Relaxed structures from a DFT study of Cl substituting for Ni at the Σ3 (112)[1-10] symmetric tilt grain boundary in CsCl-type NiAl

They can include metastable forms and reference structures, such as a clean host or a free molecule. Learned potentials proposed many of the starting structures, and made any amorphous part.

A bicrystal and its third vector (Al88ClNi87), relaxed in r2SCAN:
176
Lattice="8.0999 4.9602 0.0026 -8.0999 4.9602 0.0023 0.0005 0.013 26.0446" pbc="T T T"
Ni -5.066 3.341 -0.001
Ni 3.04 3.341 0.002
Al -5.063 5.815 0.003
Al -1.013 5.814 0.001
Al -3.04 2.495 1.303
Al 1.014 2.495 1.306
Ni -7.089 4.939 1.255
Ni -3.038 4.942 1.258
Ni 1.011 4.942 1.261
Ni 5.063 4.939 1.255
Al -3.037 7.453 1.307
Al 1.011 7.453 1.307
Ni -1.013 1.662 2.344
Al -5.063 4.152 2.384
Al -1.013 4.15 2.382
Al 3.037 4.152 2.387
Ni -5.063 6.62 2.36
Ni -1.013 6.62 2.361
Ni 3.037 6.62 2.358
Al -1.013 9.112 2.388
Al 1.009 0.836 3.56
Ni -3.04 3.335 3.58
Ni 1.014 3.335 3.583
Ni 5.064 3.336 3.58
Al -3.038 5.797 3.565
Al 1.012 5.797 3.565
Al 5.065 5.796 3.56
Ni 1.01 8.296 3.583
Al -1.013 2.488 4.716
Al 3.038 2.495 4.73
Ni -5.064 4.982 4.744
Ni -1.013 4.972 4.738
Ni 3.038 4.982 4.742
Al -1.013 7.45 4.733
Al 3.035 7.456 4.73
Ni 7.087 4.968 4.75
Ni 1.012 1.669 5.878
Al -3.039 4.148 5.917
Al 1.013 4.148 5.92
Al 5.06 4.145 5.915
Ni -3.039 6.633 5.89
Ni 1.012 6.634 5.89
Ni 5.061 6.629 5.878
Al 1.013 9.105 5.917
Al -1.013 0.823 7.072
Ni -5.061 3.292 7.093
Ni -1.013 3.281 7.063
Ni 3.035 3.292 7.096
Al -5.062 5.778 7.076
Al -1.013 5.778 7.066
Al 3.036 5.778 7.073
Ni -1.013 8.251 7.109
Al -3.037 2.471 8.234
Al 1.01 2.471 8.237
Ni -7.096 4.956 8.245
Ni 5.07 4.956 8.245
Ni -3.039 4.958 8.28
Ni 1.013 4.958 8.282
Al -3.045 7.443 8.258
Al 1.018 7.443 8.258
Ni -1.013 1.667 9.42
Al -5.085 4.12 9.42
Al -1.013 4.125 9.374
Al 3.059 4.119 9.423
Ni -5.087 6.592 9.407
Ni -1.013 6.625 9.378
Ni 3.06 6.591 9.405
Al -1.013 9.101 9.435
Al 1.017 0.788 10.615
Ni -3.09 3.253 10.575
Ni 1.063 3.253 10.58
Al 5.056 5.749 10.615
Al -3.066 5.786 10.576
Al 1.039 5.785 10.577
Ni 5.069 3.272 10.67
Ni 1.005 8.232 10.672
Al -1.013 2.371 11.687
Al 3.028 2.45 11.706
Ni -5.031 4.97 11.738
Ni 3.005 4.97 11.736
Al 3.046 7.41 11.706
Al -1.013 7.479 11.711
Ni 7.087 4.96 11.751
Cl -1.016 4.787 12.283
Ni 0.981 1.681 13.018
Al 5.064 4.151 13.026
Ni 5.093 6.641 13.019
Al 1.012 9.112 13.029
Al -3.226 4.09 13.082
Al 1.2 4.091 13.086
Ni -3.148 6.648 13.053
Ni 1.121 6.647 13.054
Ni 7.088 4.997 14.304
Ni -5.102 5.074 14.304
Ni 3.079 5.073 14.302
Al -1.012 7.472 14.336
Al -1.012 2.457 14.378
Al 3.037 2.537 14.371
Al 3.038 7.497 14.371
Ni -1.01 4.985 14.474
Al 0.998 0.866 15.444
Ni -3.024 3.356 15.415
Ni 1 3.356 15.418
Ni 5.06 3.37 15.4
Al 5.078 5.826 15.444
Ni 1.016 8.331 15.402
Al -3.059 5.835 15.452
Al 1.035 5.835 15.452
Al -5.061 4.187 16.616
Al 3.037 4.187 16.619
Ni -1.012 6.619 16.639
Ni -5.086 6.654 16.636
Ni 3.062 6.654 16.633
Al -1.012 9.11 16.616
Ni -1.012 1.642 16.658
Al -1.012 4.143 16.68
Al -3.034 2.519 17.795
Al 1.01 2.519 17.798
Ni -7.094 4.989 17.793
Ni -3.041 5 17.808
Ni 1.016 5 17.811
Ni 5.07 4.989 17.794
Al -3.04 7.478 17.781
Al 1.016 7.478 17.781
Ni -5.062 3.344 18.939
Ni 3.038 3.343 18.942
Al -1.012 0.856 18.982
Ni -1.012 3.324 18.978
Al -5.067 5.83 18.974
Al -1.012 5.822 18.979
Al 3.043 5.83 18.971
Ni -1.012 8.294 18.952
Al -3.041 4.189 20.133
Al 1.016 4.189 20.136
Al 5.062 4.188 20.126
Al 1.014 9.148 20.129
Ni 1.01 1.716 20.163
Ni -3.037 6.676 20.154
Ni 1.013 6.676 20.154
Ni 5.066 6.676 20.163
Al -1.012 2.529 21.328
Al 3.037 2.536 21.314
Ni -5.066 5.023 21.309
Ni -1.012 5.017 21.313
Ni 3.042 5.023 21.306
Ni 7.088 5.011 21.308
Al -1.012 7.49 21.317
Al 3.039 7.496 21.314
Al 1.012 0.876 22.484
Ni -3.038 3.373 22.461
Ni 1.014 3.373 22.464
Ni 5.063 3.37 22.455
Al -3.038 5.836 22.482
Al 1.014 5.836 22.482
Al 5.064 5.836 22.484
Ni 1.013 8.33 22.458
Ni -1.012 1.693 23.693
Al -5.063 4.187 23.657
Al -1.012 4.185 23.661
Al 3.038 4.187 23.659
Ni -5.061 6.656 23.691
Ni -1.012 6.654 23.689
Ni 3.037 6.656 23.689
Al -1.012 9.145 23.66
Al -3.039 2.53 24.738
Al 1.014 2.53 24.74
Al -3.037 7.491 24.739
Al 1.012 7.491 24.739
Ni -7.087 4.978 24.779
Ni -3.038 4.978 24.779
Ni 1.013 4.978 24.782
Ni 5.063 4.978 24.779
Al -1.013 0.868 26.041
Ni -1.013 3.353 26.043
Al 3.037 5.828 26.045
Ni -1.013 8.314 26.045
